Relaxed structures from a DFT study of these cases:
- an O vacancy with added 2 F near the interface of amorphous Al2O3 on bixbyite In2O3(001)
- an O vacancy near the interface of amorphous Al2O3 on bixbyite In2O3(001)

They can include metastable forms and reference structures, such as a clean host or a free molecule. Learned potentials proposed many of the starting structures, and made any amorphous part.

A periodic cell (Al44F2In48O137), relaxed in r2SCAN:
231
Lattice="10.1571 0 0 0 10.1571 0 0 0 26.5713" pbc="T T T"
O 6.572 4.014 0.123
O 1.967 4.518 0.202
O 3.873 9.414 0.332
In 2.666 7.714 0.923
In 0.106 4.937 1.032
In 7.891 2.666 1.134
In 7.606 7.706 1.138
In 0.222 9.786 1.071
In 5.277 0.528 1.248
In 2.72 2.794 1.192
In 5.312 5.389 1.188
O 9.326 1.208 2.092
O 1.207 6.404 2.127
O 6.309 9.058 2.099
O 4.212 4 2.23
O 4.002 6.759 2.311
O 1.734 9.126 2.417
O 3.656 1.311 2.539
O 8.773 4.109 2.476
O 6.777 6.283 2.489
O 9.086 8.619 2.456
O 6.503 1.708 2.614
O 1.388 3.607 2.654
In 7.837 0.098 3.295
In 2.664 5.216 3.308
In 0.507 7.732 3.639
In 5.516 7.721 3.639
In 9.994 2.655 3.676
In 4.917 2.64 3.753
In 2.66 0.136 3.989
In 7.788 5.177 4.029
O 1.355 1.689 4.839
O 6.451 3.623 4.828
O 9.133 6.76 4.76
O 4.009 8.695 4.78
O 6.801 9.162 4.773
O 8.747 1.247 4.86
O 3.663 4.106 4.903
O 1.749 6.337 4.881
O 6.332 6.39 5.19
O 1.253 9.096 5.221
O 4.098 1.302 5.284
O 9.215 4.004 5.259
In 7.817 7.752 6.116
In 0.139 0.487 6.231
In 2.697 2.693 6.231
In 7.789 2.66 6.239
In 5.239 4.864 6.215
In 0.172 5.558 6.215
In 2.667 7.774 6.233
In 5.253 9.934 6.174
O 6.329 1.323 7.198
O 1.288 4.044 7.22
O 4.102 6.401 7.16
O 9.18 9.111 7.182
O 6.446 8.637 7.407
O 8.759 6.343 7.534
O 1.715 1.284 7.577
O 6.817 4.118 7.554
O 9.114 1.711 7.656
O 4.037 3.659 7.689
O 1.348 6.812 7.655
O 3.659 9.17 7.662
In 7.667 0.117 8.436
In 2.702 5.259 8.442
In 4.979 7.723 8.631
In 9.942 7.793 8.749
In 0.489 2.716 8.759
In 5.605 2.729 8.787
In 2.643 0.197 9.107
In 7.792 5.258 9.086
F 5.758 9.459 9.63
O 6.446 6.801 9.825
O 6.938 1.475 9.946
O 4.045 1.699 9.934
O 9.157 3.721 9.879
O 3.649 6.537 9.945
O 1.323 8.772 9.891
O 8.724 9.235 9.944
O 1.758 4.163 10.007
O 6.364 4.124 10.327
O 9.206 6.477 10.344
O 1.25 1.392 10.359
F 3.68 9.411 10.863
In 5.322 0.629 11.304
In 7.823 2.804 11.319
In 0.149 4.905 11.31
In 5.242 5.656 11.294
In 7.686 7.848 11.27
In 0.092 10.033 11.319
In 2.696 2.688 11.364
In 2.516 7.731 11.353
O 4.13 4.079 12.181
O 6.25 9.187 12.289
O 9.198 1.417 12.417
O 1.173 6.424 12.425
O 6.783 6.423 12.627
O 6.452 1.884 12.662
O 8.774 4.182 12.679
O 3.984 6.902 12.693
O 9.049 8.8 12.658
O 1.602 9.198 12.704
O 1.369 3.668 12.773
O 3.621 1.372 12.887
In 2.726 5.28 13.435
In 7.672 0.175 13.465
In 4.928 2.788 13.867
In 0.348 7.795 13.851
In 5.485 7.798 13.942
In 10.003 2.773 13.962
In 7.866 5.361 14.182
In 2.542 0.109 14.272
O 3.885 4.327 14.86
O 8.905 7.017 14.938
O 6.956 9.006 14.91
O 4.136 9.105 15.024
O 1.075 1.46 15.13
O 6.733 3.62 15.091
O 8.686 1.162 15.229
O 5.807 1.303 15.201
O 6.098 6.197 15.279
O 2.136 6.322 15.277
O 9.367 4.211 15.388
O 1.105 8.952 15.473
Al 7.261 2.05 15.803
Al 7.973 8.125 15.971
Al 4.765 0.221 16.085
Al 10.14 0.216 16.131
O 3.352 1.241 16.34
Al 6.005 4.766 16.258
Al 3.098 4.997 16.327
O 1.643 3.935 16.472
Al 1.724 7.375 16.685
Al 1.911 2.145 16.789
Al 0.086 4.819 16.78
O 9.12 9.096 16.945
O 4.641 4.118 17.181
O 0.185 6.548 17.265
O 7.464 4.906 17.388
O 7.03 7.649 17.369
O 5.638 9.996 17.538
O 0.608 1.13 17.574
O 7.329 2.117 17.566
O 3.035 6.264 17.625
O 1.442 8.588 18.016
Al 8.018 3.524 18.434
O 9.789 3.997 18.394
Al 7.46 6.331 18.406
Al 9.846 8.139 18.355
O 2.417 2.83 18.549
Al 5.86 8.444 18.495
Al 4.144 3.234 18.615
Al 6.531 0.88 18.719
O 4.182 8.231 18.973
Al 0.726 0.722 19.307
Al 3.79 6.424 19.325
O 5.944 6.512 19.254
Al 2.575 8.769 19.331
O 5.003 1.834 19.396
O 8.774 6.976 19.438
Al 1.089 3.601 19.495
O 6.825 9.435 19.584
O 9.731 9.524 19.644
O 6.904 3.936 19.716
O 4.201 4.59 19.729
O 2.423 0.295 19.802
O 7.701 1.464 20.038
O 2.185 7.261 20.138
O 0.267 2.19 20.227
O 1.815 4.728 20.649
Al 5.9 5.292 20.619
Al 8.214 9.873 20.675
Al 3.938 1.014 20.788
Al 6.497 2.575 20.925
O 4.377 6.354 21.215
Al 8.505 6.831 21.249
O 3.097 2.434 21.545
Al 3.626 4.225 21.511
Al 1.558 6.315 21.475
O 5.558 1.214 21.743
Al 9.316 2.292 21.663
O 7.259 5.724 21.698
O 5.442 3.933 21.794
O 7.854 8.409 21.805
O 3.736 9.486 21.778
O 9.999 6.173 21.964
O 9.146 0.552 22.051
O 7.788 2.994 22.092
Al 4.004 7.73 22.236
O 0.221 3.397 22.6
O 2.361 7.309 22.768
O 1.473 0.935 22.948
Al 1.904 2.806 22.936
Al 6.909 4.227 23.091
O 2.805 4.474 23.086
Al 2.925 10.144 23.197
Al 10.151 0.047 23.412
Al 9.944 4.983 23.382
Al 6.929 8.302 23.365
Al 5.719 1.176 23.491
O 5.21 7.76 23.538
O 0.108 8.536 23.936
O 6.891 10.02 24.001
O 4.094 0.906 24.126
O 8.416 4.684 24.136
O 6.162 2.724 24.165
O 6.103 5.391 24.154
O 7.948 7.365 24.427
O 0.88 5.838 24.508
Al 1.748 7.638 24.497
O 2.507 9.29 24.625
O 1.715 2.995 24.707
O 9.488 1.013 24.798
Al 4.853 6.365 24.915
Al 2.426 4.778 25.039
Al 7.485 5.779 25.259
Al 7.92 0.33 25.396
O 3.146 6.77 25.36
Al 9.448 7.754 25.39
Al 0.469 2.176 25.619
Al 5.336 3.22 25.637
O 4.218 4.595 25.565
Al 3.22 0.418 25.749
O 6.056 6.738 26.284
O 0.887 8.029 26.303
O 8.614 9.123 26.313
O 4.239 1.955 26.44
O 6.932 1.171 26.515
O 8.809 6.314 26.52
O 1.59 1.082 26.565
O 9.595 3.183 26.562

A periodic cell (Al44F2In48O137, charge +1, net moment 1 μB), relaxed in r2SCAN:
231
Lattice="10.1571 0 0 0 10.1571 0 0 0 26.5713" pbc="T T T"
O 6.699 4.114 0.051
O 2.124 4.525 0.153
O 3.898 9.344 0.31
In 0.191 4.938 0.998
In 2.645 7.712 0.96
In 0.227 9.783 1.057
In 7.961 2.703 1.15
In 2.758 2.76 1.182
In 5.311 5.397 1.166
In 7.637 7.703 1.168
In 5.268 0.492 1.278
O 9.336 1.219 2.057
O 1.232 6.399 2.106
O 6.333 9.061 2.094
O 4.264 3.969 2.192
O 4.01 6.745 2.307
O 1.739 9.128 2.407
O 3.673 1.29 2.543
O 8.827 4.137 2.464
O 6.778 6.272 2.474
O 9.111 8.629 2.451
O 6.531 1.715 2.567
O 1.413 3.614 2.592
In 7.86 0.11 3.302
In 2.696 5.204 3.309
In 0.522 7.73 3.646
In 5.532 7.714 3.65
In 10.028 2.673 3.677
In 4.949 2.632 3.754
In 2.673 0.132 4.003
In 7.809 5.18 4.024
O 9.145 6.764 4.745
O 8.776 1.261 4.838
O 1.379 1.7 4.82
O 6.478 3.621 4.81
O 4.021 8.693 4.767
O 6.815 9.164 4.759
O 3.689 4.098 4.877
O 1.764 6.336 4.859
O 9.238 4.01 5.243
O 6.351 6.387 5.177
O 1.267 9.099 5.212
O 4.118 1.302 5.274
In 7.834 7.755 6.117
In 0.155 0.493 6.231
In 2.718 2.694 6.233
In 7.809 2.667 6.239
In 5.26 4.866 6.213
In 0.186 5.561 6.217
In 2.683 7.773 6.233
In 5.265 9.935 6.179
O 4.116 6.402 7.145
O 6.348 1.327 7.183
O 1.306 4.045 7.205
O 9.194 9.115 7.168
O 6.456 8.635 7.395
O 6.834 4.122 7.54
O 8.771 6.344 7.521
O 1.731 1.286 7.562
O 9.132 1.715 7.641
O 1.359 6.815 7.64
O 3.67 9.175 7.647
O 4.056 3.664 7.671
In 7.677 0.121 8.434
In 2.716 5.262 8.439
In 4.988 7.728 8.629
In 9.953 7.797 8.746
In 0.501 2.722 8.756
In 5.618 2.733 8.783
In 2.652 0.2 9.102
In 7.801 5.264 9.083
F 5.765 9.473 9.608
O 6.455 6.806 9.815
O 6.949 1.482 9.935
O 4.052 1.706 9.922
O 9.164 3.725 9.867
O 3.657 6.542 9.933
O 1.334 8.777 9.877
O 8.735 9.237 9.932
O 1.765 4.166 9.994
O 1.257 1.395 10.346
O 6.369 4.129 10.314
O 9.214 6.481 10.331
F 3.692 9.41 10.847
In 5.327 0.635 11.295
In 7.829 2.81 11.313
In 0.154 4.909 11.303
In 5.249 5.661 11.289
In 2.52 7.738 11.345
In 7.692 7.853 11.263
In 0.097 10.04 11.312
In 2.7 2.693 11.358
O 4.133 4.085 12.174
O 6.253 9.191 12.275
O 9.202 1.423 12.408
O 1.176 6.431 12.412
O 6.786 6.428 12.615
O 9.051 8.806 12.648
O 6.454 1.889 12.651
O 8.778 4.19 12.67
O 3.986 6.909 12.682
O 1.602 9.202 12.693
O 1.374 3.675 12.765
O 3.62 1.378 12.877
In 2.728 5.29 13.425
In 7.674 0.182 13.455
In 0.344 7.796 13.84
In 4.927 2.797 13.854
In 5.481 7.813 13.929
In 10.003 2.781 13.953
In 7.865 5.369 14.172
In 2.536 0.116 14.259
O 3.902 4.357 14.856
O 8.9 7.025 14.931
O 6.948 9.02 14.9
O 4.127 9.119 15.017
O 1.07 1.463 15.122
O 6.724 3.632 15.072
O 8.68 1.171 15.221
O 5.799 1.318 15.195
O 6.103 6.221 15.269
O 2.113 6.327 15.266
O 9.357 4.213 15.383
O 1.096 8.955 15.467
Al 7.256 2.065 15.79
Al 7.955 8.128 15.96
Al 4.754 0.238 16.075
Al 10.126 0.221 16.122
Al 5.976 4.777 16.226
O 3.347 1.26 16.345
Al 3.084 5.013 16.316
O 1.636 3.944 16.466
Al 1.705 7.393 16.666
Al 1.897 2.151 16.776
Al 0.078 4.83 16.769
O 9.103 9.1 16.937
O 4.626 4.136 17.176
O 0.172 6.557 17.265
O 7.436 4.916 17.37
O 7.008 7.665 17.366
O 5.621 10.015 17.534
O 0.59 1.141 17.564
O 7.317 2.132 17.558
O 3.025 6.284 17.611
O 1.422 8.598 18.007
Al 9.826 8.138 18.341
Al 7.999 3.547 18.416
O 9.772 4.008 18.387
Al 7.424 6.336 18.389
O 2.397 2.835 18.548
Al 5.842 8.467 18.484
Al 4.123 3.243 18.595
Al 6.524 0.895 18.704
O 4.168 8.246 18.98
Al 0.71 0.73 19.293
Al 3.786 6.433 19.3
O 5.915 6.517 19.251
Al 2.554 8.774 19.315
O 4.997 1.859 19.392
O 8.739 6.965 19.435
Al 1.065 3.604 19.482
O 6.811 9.45 19.579
O 9.719 9.527 19.636
O 6.9 3.966 19.718
O 4.175 4.594 19.72
O 2.407 0.301 19.789
O 7.695 1.48 20.032
O 2.169 7.264 20.133
O 0.252 2.194 20.229
Al 5.867 5.297 20.611
O 1.785 4.72 20.66
Al 8.208 9.882 20.653
Al 3.91 1.02 20.762
Al 6.472 2.583 20.899
O 4.354 6.349 21.214
Al 8.46 6.815 21.237
O 3.07 2.429 21.541
Al 3.59 4.228 21.49
Al 1.506 6.316 21.45
Al 9.275 2.301 21.644
O 5.535 1.208 21.717
O 5.407 3.932 21.786
O 7.179 5.758 21.756
O 7.865 8.415 21.792
O 3.705 9.489 21.764
O 9.949 6.153 21.962
O 9.116 0.562 22.05
O 7.755 3.022 22.073
Al 3.954 7.739 22.185
O 0.18 3.383 22.629
O 2.319 7.3 22.748
Al 1.877 2.794 22.919
O 1.455 0.918 22.966
Al 6.826 4.222 23.079
O 2.803 4.461 23.083
Al 2.907 10.129 23.192
Al 6.966 8.328 23.338
Al 10.119 0.045 23.403
Al 9.873 4.97 23.387
Al 5.703 1.16 23.451
O 5.218 7.828 23.482
O 0.058 8.531 23.941
O 6.894 10.029 23.997
O 4.097 0.865 24.129
O 6.17 2.702 24.124
O 8.311 4.7 24.129
O 5.908 5.336 24.248
O 7.865 7.322 24.45
O 0.85 5.802 24.501
Al 1.713 7.595 24.482
O 2.522 9.229 24.61
O 1.743 2.976 24.695
O 9.483 1.024 24.802
Al 2.467 4.762 24.942
Al 4.908 6.667 24.863
O 3.18 6.661 25.263
Al 7.9 0.384 25.387
Al 7.422 5.689 25.364
Al 9.389 7.751 25.384
Al 0.503 2.156 25.597
O 4.29 4.374 25.593
Al 3.234 0.361 25.738
Al 5.53 3.005 25.724
O 6.021 6.795 26.297
O 0.879 7.993 26.282
O 8.573 9.158 26.31
O 6.874 1.355 26.409
O 1.614 1.05 26.545
O 4.27 1.871 26.469
O 9.67 3.21 26.544
O 8.799 6.313 26.529

A periodic cell (Al44F2In48O137, charge +1, net moment 1 μB), relaxed in r2SCAN:
231
Lattice="10.1571 0 0 0 10.1571 0 0 0 26.5713" pbc="T T T"
O 6.696 4.114 0.061
O 2.123 4.536 0.154
O 3.908 9.348 0.312
In 0.187 4.944 0.993
In 2.645 7.714 0.955
In 0.224 9.788 1.057
In 7.959 2.704 1.157
In 2.757 2.764 1.174
In 5.31 5.4 1.168
In 7.629 7.71 1.171
In 5.275 0.493 1.281
O 9.333 1.219 2.067
O 1.224 6.402 2.107
O 6.336 9.066 2.132
O 4.264 3.971 2.194
O 4.009 6.744 2.305
O 1.736 9.128 2.399
O 3.678 1.296 2.536
O 8.824 4.146 2.469
O 6.773 6.279 2.493
O 9.101 8.633 2.46
O 6.536 1.709 2.582
O 1.415 3.617 2.589
In 7.856 0.102 3.326
In 2.697 5.205 3.3
In 0.51 7.73 3.643
In 4.952 2.638 3.75
In 10.03 2.677 3.666
In 5.54 7.706 3.667
In 2.685 0.13 3.987
In 7.821 5.202 4.038
O 4.033 8.695 4.738
O 8.781 1.264 4.841
O 1.386 1.702 4.803
O 6.484 3.639 4.801
O 9.136 6.786 4.775
O 6.822 9.159 4.832
O 3.694 4.105 4.88
O 1.758 6.329 4.851
O 9.247 4.014 5.243
O 6.358 6.406 5.23
O 1.277 9.097 5.189
O 4.128 1.309 5.268
In 0.178 0.491 6.203
In 2.719 2.699 6.219
In 7.815 2.678 6.227
In 5.267 4.841 6.224
In 0.188 5.567 6.22
In 2.694 7.76 6.193
In 7.815 7.763 6.195
In 5.27 9.949 6.196
O 4.109 6.373 7.133
O 6.375 1.337 7.176
O 1.312 4.046 7.204
O 9.235 9.109 7.16
O 1.741 1.282 7.541
O 6.836 4.103 7.545
O 8.785 6.35 7.538
O 3.684 9.166 7.534
O 9.155 1.723 7.628
O 1.384 6.814 7.634
O 6.468 8.731 7.589
O 4.058 3.627 7.692
In 7.799 0.159 8.415
In 2.717 5.242 8.46
In 4.963 7.66 8.614
In 0.521 2.714 8.763
In 5.607 2.671 8.795
In 10.037 7.79 8.764
In 2.69 0.183 9.042
In 7.816 5.234 9.079
O 6.475 6.801 9.8
O 6.84 1.292 9.944
O 9.149 3.674 9.873
O 3.68 6.474 9.949
O 1.502 8.77 9.907
O 8.842 9.216 9.9
O 4.037 1.624 9.976
O 1.748 4.136 9.99
F 4.369 9.142 10.071
O 1.276 1.37 10.322
O 6.387 4.061 10.29
O 9.258 6.444 10.301
In 7.813 2.735 11.298
In 0.159 4.896 11.325
In 5.285 5.61 11.29
In 7.792 7.785 11.26
In 0.144 10.019 11.319
In 5.241 0.581 11.431
In 2.681 2.691 11.369
In 2.711 7.83 11.42
O 6.474 9.207 12.099
O 4.147 4.051 12.152
O 9.221 1.407 12.375
O 1.245 6.447 12.36
F 4.018 9.269 12.471
O 6.819 6.405 12.589
O 9.114 8.754 12.641
O 6.443 1.865 12.665
O 8.761 4.152 12.658
O 4.05 6.771 12.708
O 1.559 9.209 12.699
O 1.349 3.679 12.765
O 3.542 1.513 12.96
In 7.745 0.148 13.413
In 2.721 5.257 13.414
In 0.388 7.742 13.843
In 4.937 2.823 13.88
In 5.447 7.842 13.903
In 10 2.762 13.965
In 2.581 0.074 14.232
In 7.87 5.36 14.163
O 6.948 9.007 14.833
O 3.921 4.396 14.863
O 8.91 7.013 14.925
O 1.094 1.445 15.121
O 6.721 3.629 15.077
O 8.684 1.173 15.194
O 5.779 1.311 15.208
O 2.084 6.333 15.247
O 4.107 9.09 15.153
O 6.124 6.239 15.251
O 9.361 4.214 15.377
O 1.111 8.942 15.464
Al 7.247 2.048 15.784
Al 7.94 8.119 15.927
Al 10.147 0.211 16.109
Al 4.729 0.265 16.128
Al 5.966 4.796 16.21
Al 3.08 5.03 16.312
O 3.368 1.318 16.431
O 1.637 3.957 16.46
Al 1.709 7.42 16.651
Al 1.887 2.165 16.78
Al 0.08 4.847 16.76
O 9.095 9.101 16.906
O 4.624 4.162 17.179
O 0.176 6.572 17.263
O 7.429 4.93 17.359
O 7.002 7.683 17.354
O 5.641 10.033 17.55
O 0.579 1.148 17.559
O 7.331 2.135 17.554
O 3.026 6.31 17.595
O 1.415 8.616 18.004
Al 9.819 8.148 18.323
Al 7.996 3.564 18.401
O 9.769 4.026 18.382
Al 7.418 6.351 18.375
Al 5.844 8.483 18.483
O 2.381 2.857 18.558
Al 4.112 3.246 18.581
Al 6.536 0.907 18.713
O 4.169 8.261 18.979
O 5.91 6.525 19.242
Al 0.706 0.741 19.286
Al 3.79 6.445 19.288
Al 2.551 8.786 19.307
O 5 1.875 19.398
O 8.73 6.975 19.427
Al 1.053 3.62 19.485
O 6.814 9.455 19.59
O 9.712 9.536 19.628
O 6.902 3.973 19.713
O 4.169 4.602 19.715
O 2.403 0.312 19.791
O 7.696 1.486 20.045
O 2.171 7.276 20.127
O 0.244 2.204 20.226
Al 5.863 5.303 20.602
O 1.779 4.731 20.669
Al 8.211 9.886 20.655
Al 3.906 1.032 20.76
Al 6.465 2.593 20.895
O 4.354 6.357 21.21
Al 8.454 6.822 21.227
Al 1.5 6.332 21.441
O 3.065 2.438 21.544
Al 3.584 4.239 21.485
Al 9.265 2.307 21.637
O 5.53 1.218 21.72
O 5.403 3.942 21.784
O 7.174 5.765 21.753
O 7.868 8.419 21.796
O 3.704 9.498 21.766
O 9.944 6.164 21.958
O 9.117 0.569 22.053
O 7.749 3.03 22.075
Al 3.953 7.747 22.179
O 0.174 3.389 22.627
O 2.316 7.307 22.746
Al 1.874 2.803 22.919
O 1.454 0.926 22.975
Al 6.822 4.234 23.074
O 2.806 4.466 23.088
Al 2.908 10.138 23.194
Al 6.964 8.334 23.337
Al 10.118 0.053 23.404
Al 9.87 4.979 23.38
Al 5.702 1.169 23.451
O 5.215 7.833 23.483
O 0.057 8.539 23.945
O 6.892 10.035 24
O 4.098 0.871 24.134
O 6.169 2.71 24.13
O 8.31 4.71 24.128
O 5.908 5.344 24.254
O 0.845 5.811 24.5
O 7.862 7.332 24.455
Al 1.71 7.604 24.477
O 2.522 9.235 24.612
O 1.736 2.987 24.697
O 9.482 1.025 24.809
Al 2.462 4.771 24.939
Al 4.905 6.675 24.866
O 3.176 6.671 25.266
Al 7.899 0.385 25.39
Al 7.423 5.699 25.361
Al 9.389 7.756 25.386
Al 0.501 2.16 25.597
O 4.287 4.389 25.602
Al 3.238 0.364 25.739
Al 5.522 3.019 25.724
O 6.021 6.803 26.305
O 0.875 8 26.286
O 8.569 9.159 26.318
O 6.878 1.347 26.424
O 1.616 1.057 26.547
O 4.274 1.877 26.471
O 8.794 6.319 26.535
O 9.669 3.209 26.552

A periodic cell (Al44F2In48O137), relaxed in HSE06:
231
Lattice="10.1571 0 0 0 10.1571 0 0 0 26.5713" pbc="T T T"
O 6.445 3.994 0.163
O 1.947 4.485 0.25
O 3.865 9.489 0.355
In 2.687 7.775 0.946
In 7.872 2.689 1.106
In 0.09 4.95 1.077
In 7.619 7.753 1.138
In 0.22 9.832 1.067
In 5.292 0.571 1.235
In 2.713 2.789 1.242
In 5.358 5.435 1.266
O 9.321 1.241 2.087
O 1.211 6.426 2.132
O 6.31 9.086 2.094
O 4.195 4.046 2.239
O 4.013 6.797 2.334
O 1.725 9.168 2.417
O 8.747 4.122 2.472
O 6.809 6.336 2.508
O 9.091 8.661 2.459
O 3.664 1.337 2.554
O 6.498 1.731 2.609
O 1.375 3.631 2.683
In 7.834 0.13 3.292
In 2.659 5.241 3.319
In 0.503 7.758 3.636
In 9.983 2.668 3.682
In 5.528 7.764 3.654
In 4.917 2.667 3.757
In 2.663 0.157 4.001
In 7.793 5.199 4.044
O 1.351 1.699 4.84
O 6.45 3.646 4.825
O 9.135 6.782 4.761
O 4.011 8.722 4.788
O 6.804 9.187 4.771
O 8.747 1.269 4.855
O 3.664 4.12 4.906
O 1.742 6.361 4.878
O 6.332 6.407 5.188
O 1.257 9.112 5.216
O 4.1 1.323 5.285
O 9.21 4.025 5.253
In 7.815 7.77 6.119
In 0.137 0.5 6.229
In 2.694 2.707 6.231
In 7.786 2.676 6.239
In 5.237 4.88 6.216
In 0.171 5.575 6.214
In 2.664 7.789 6.233
In 5.25 9.954 6.18
O 6.335 1.333 7.194
O 1.284 4.056 7.21
O 4.094 6.411 7.153
O 9.18 9.124 7.175
O 6.439 8.654 7.397
O 6.809 4.125 7.546
O 8.756 6.353 7.526
O 1.711 1.297 7.573
O 9.115 1.723 7.641
O 1.343 6.822 7.645
O 4.035 3.673 7.685
O 3.654 9.177 7.662
In 7.668 0.131 8.431
In 2.694 5.267 8.436
In 4.976 7.727 8.62
In 9.936 7.798 8.744
In 0.485 2.725 8.753
In 5.596 2.734 8.783
In 2.63 0.2 9.102
In 7.787 5.259 9.079
F 5.756 9.448 9.631
O 6.436 6.793 9.807
O 6.921 1.478 9.935
O 4.039 1.692 9.926
O 9.145 3.72 9.866
O 3.642 6.543 9.93
O 1.315 8.774 9.885
O 8.719 9.235 9.926
O 1.745 4.164 9.988
O 1.241 1.392 10.347
O 6.358 4.123 10.309
O 9.198 6.476 10.326
F 3.67 9.405 10.851
In 7.672 7.848 11.249
In 5.312 0.625 11.3
In 7.803 2.798 11.31
In 0.135 4.901 11.296
In 5.229 5.646 11.277
In 2.509 7.728 11.348
In 0.085 10.034 11.309
In 2.69 2.686 11.354
O 4.119 4.072 12.159
O 6.249 9.186 12.277
O 9.175 1.407 12.403
O 1.167 6.419 12.411
O 8.755 4.176 12.646
O 6.766 6.419 12.595
O 9.037 8.802 12.627
O 6.436 1.87 12.659
O 1.346 3.662 12.74
O 3.975 6.883 12.674
O 1.587 9.19 12.692
O 3.608 1.359 12.87
In 2.719 5.265 13.412
In 7.659 0.156 13.463
In 0.318 7.793 13.819
In 4.906 2.743 13.879
In 9.996 2.751 13.93
In 5.487 7.775 13.921
In 7.841 5.34 14.148
In 2.551 0.075 14.264
O 3.81 4.246 14.826
O 8.876 7.004 14.88
O 6.953 8.975 14.901
O 4.143 9.065 14.984
O 1.05 1.411 15.083
O 6.709 3.587 15.098
O 8.667 1.135 15.22
O 5.795 1.257 15.218
O 6.086 6.156 15.241
O 9.332 4.185 15.326
O 2.148 6.278 15.269
O 1.09 8.903 15.456
Al 7.243 2.018 15.801
Al 7.968 8.09 15.967
Al 4.769 0.143 16.09
Al 10.133 0.176 16.104
O 3.336 1.17 16.259
Al 6.015 4.757 16.259
Al 3.045 4.931 16.3
O 1.588 3.866 16.42
Al 1.912 2.087 16.727
Al 0.044 4.777 16.72
Al 1.663 7.298 16.674
O 9.123 9.066 16.932
O 4.624 4.107 17.131
O 0.099 6.507 17.194
O 7.449 4.887 17.4
O 7.042 7.605 17.372
O 0.633 1.075 17.536
O 7.293 2.069 17.567
O 5.56 9.9 17.592
O 2.837 6.118 17.656
O 1.455 8.495 18.035
O 9.753 3.941 18.316
Al 7.989 3.483 18.415
Al 7.579 6.327 18.414
Al 9.857 8.138 18.362
O 2.447 2.778 18.468
Al 4.165 3.205 18.565
Al 5.842 8.302 18.59
Al 6.502 0.817 18.723
O 4.134 7.993 18.99
Al 0.757 0.704 19.274
Al 1.09 3.59 19.349
O 5.006 1.818 19.386
Al 3.35 6.217 19.407
O 6.204 6.599 19.417
Al 2.591 8.711 19.362
O 8.896 6.956 19.452
O 6.812 9.412 19.603
O 9.736 9.538 19.61
O 6.93 3.91 19.729
O 4.284 4.566 19.664
O 2.454 0.263 19.771
O 7.713 1.445 20.05
O 0.296 2.194 20.162
O 1.877 4.877 20.255
O 2.109 7.324 20.317
Al 5.939 5.313 20.603
Al 8.235 9.834 20.659
Al 3.928 1.019 20.778
Al 6.484 2.569 20.92
O 4.281 6.258 21.223
Al 8.565 6.783 21.256
Al 3.687 4.246 21.421
O 3.098 2.481 21.512
Al 9.254 2.263 21.554
Al 1.665 6.162 21.647
O 5.529 1.229 21.739
O 7.309 5.676 21.738
O 5.446 3.947 21.793
O 7.897 8.372 21.797
O 3.739 9.499 21.78
O 9.178 0.535 22.015
O 10.053 6.118 22.001
O 7.754 2.945 22.111
Al 3.986 7.72 22.197
O 0.142 3.388 22.493
O 2.487 4.674 22.692
Al 1.819 2.857 22.805
O 1.498 0.974 22.944
O 2.405 7.348 22.873
Al 6.942 4.24 23.086
Al 2.942 0.003 23.207
Al 6.942 8.304 23.338
Al 0.012 0.084 23.401
Al 9.966 4.954 23.397
Al 5.733 1.197 23.482
O 5.225 7.737 23.484
O 0.123 8.581 23.959
O 6.904 10.03 23.978
O 4.114 0.925 24.131
O 6.164 2.737 24.172
O 8.438 4.69 24.164
O 6.132 5.393 24.175
O 7.956 7.403 24.437
Al 1.768 7.709 24.548
O 1.648 3.149 24.586
O 0.867 5.873 24.558
O 2.502 9.36 24.66
O 9.498 1.059 24.781
Al 4.834 6.355 24.895
Al 2.323 4.856 25.14
Al 7.502 5.829 25.242
O 4.104 4.59 25.286
Al 7.934 0.353 25.372
Al 9.461 7.789 25.396
O 3.147 6.823 25.466
Al 0.472 2.258 25.576
Al 5.263 3.277 25.578
Al 3.227 0.483 25.753
O 6.031 6.72 26.289
O 0.89 8.083 26.331
O 8.627 9.158 26.312
O 4.216 2.013 26.437
O 1.592 1.179 26.534
O 6.953 1.166 26.517
O 8.802 6.352 26.534
O 9.585 3.227 26.556
